Relaxed crystal structures

Ni2Fe3Te4 (C2/m), relaxed in r2SCAN:
{"group": "I2/m", "cell": {"a": 9.389, "b": 3.822, "c": 9.826, "beta": 93.99}, "sites": [["Fe", "2a", 0, 0, 0], ["Fe", "4i", 0.159, 0.5, 0.0814], ["Ni", "4i", 0.9034, 0.5, 0.1839], ["Te", "4i", 0.0766, 0, 0.27], ["Te", "4i", 0.7296, 0, 0.0848]]}

Mn2Ni3Bi4 (P42/m), relaxed in r2SCAN:
{"group": "P4_2/m", "cell": {"a": 9.674, "c": 4.045}, "sites": [["Ni", "2c", 0, 0.5, 0], ["Mn", "4j", 0.1434, 0.5751, 0.5], ["Ni", "4j", 0.9048, 0.6767, 0.5], ["Bi", "4j", 0.0592, 0.7819, 0], ["Bi", "4j", 0.73, 0.6028, 0]]}

Ni3Cr2Te4 (P42/m), relaxed in r2SCAN:
{"group": "P4_2/m", "cell": {"a": 9.573, "c": 3.924}, "sites": [["Ni", "2c", 0, 0.5, 0], ["Cr", "4j", 0.1699, 0.6007, 0.5], ["Ni", "4j", 0.8967, 0.681, 0.5], ["Te", "4j", 0.0616, 0.7706, 0], ["Te", "4j", 0.7398, 0.5802, 0]]}

Mn2Ni3Sb4 (P42/m), relaxed in r2SCAN:
{"group": "P4_2/m", "cell": {"a": 9.402, "c": 3.973}, "sites": [["Ni", "2c", 0, 0.5, 0], ["Mn", "4j", 0.1556, 0.5709, 0.5], ["Ni", "4j", 0.9031, 0.7014, 0.5], ["Sb", "4j", 0.061, 0.7693, 0], ["Sb", "4j", 0.7434, 0.6071, 0]]}

SrCo2Ni3 (P6/mmm), relaxed in r2SCAN:
{"group": "P6/mmm", "cell": {"a": 5.182, "c": 3.78}, "sites": [["Sr", "1a", 0, 0, 0], ["Co", "2c", "1/3", "2/3", 0], ["Ni", "3g", 0.5, 0, 0.5]]}

Mn2Ni2RhBi4 (P42/m), relaxed in r2SCAN:
{"group": "P4_2/m", "cell": {"a": 9.773, "c": 4.098}, "sites": [["Rh", "2c", 0, 0.5, 0], ["Mn", "4j", 0.147, 0.5766, 0.5], ["Ni", "4j", 0.906, 0.6767, 0.5], ["Bi", "4j", 0.0612, 0.7851, 0], ["Bi", "4j", 0.7333, 0.608, 0]]}

NiCr2Te3 (R-3c), relaxed in r2SCAN:
{"group": "R-3c", "cell": {"a": 7.021, "c": 18.504}, "sites": [["Cr", "12c", 0, 0, 0.3348], ["Ni", "6b", 0, 0, 0], ["Te", "18e", 0.3354, 0, 0.25]]}

Fe3Ni2Sb4 (P42/m), relaxed in r2SCAN:
{"group": "P4_2/m", "cell": {"a": 9.484, "c": 3.679}, "sites": [["Fe", "2c", 0, 0.5, 0], ["Fe", "4j", 0.166, 0.5668, 0.5], ["Ni", "4j", 0.9219, 0.6928, 0.5], ["Sb", "4j", 0.0891, 0.7714, 0], ["Sb", "4j", 0.7323, 0.609, 0]]}

Tl2Ni3Fe3Te6 (P-6), relaxed in r2SCAN:
{"group": "P-6", "cell": {"a": 9.48, "c": 4.294}, "sites": [["Tl", "1c", "1/3", "2/3", 0], ["Tl", "1f", "2/3", "1/3", 0.5], ["Fe", "3j", 0.8445, 0.9805, 0], ["Ni", "3k", 0.1933, 0.0264, 0.5], ["Te", "3j", 0.3591, 0.0446, 0], ["Te", "3k", 0.6713, 0.9543, 0.5]]}

Tl2Ni3Fe3Te6 (P1), relaxed in r2SCAN:
{"group": "P1", "cell": {"a": 9.547, "b": 9.484, "c": 4.271, "alpha": 89.9, "beta": 90.77, "gamma": 119.68}, "sites": [["Tl", "1a", 0.3333, 0.6667, 0], ["Tl", "1a", 0.6808, 0.3625, 0.4815], ["Fe", "1a", 0.2016, 0.0365, 0.4592], ["Fe", "1a", 0.179, 0.1805, 0.0006], ["Fe", "1a", 0.0546, 0.8752, -0.0022], ["Ni", "1a", 0.8727, 0.9995, -0.0002], ["Ni", "1a", 1.0131, 0.1737, 0.4969], ["Ni", "1a", 0.878, 0.8403, 0.4939], ["Te", "1a", 0.3855, 0.0578, -0.0229], ["Te", "1a", 0.9615, 0.3035, -0.0059], ["Te", "1a", 0.7107, 0.686, -0.011], ["Te", "1a", 0.7172, 0.9818, 0.4961], ["Te", "1a", 0.0528, 0.6991, 0.4955], ["Te", "1a", 0.3233, 0.373, 0.5018]]}
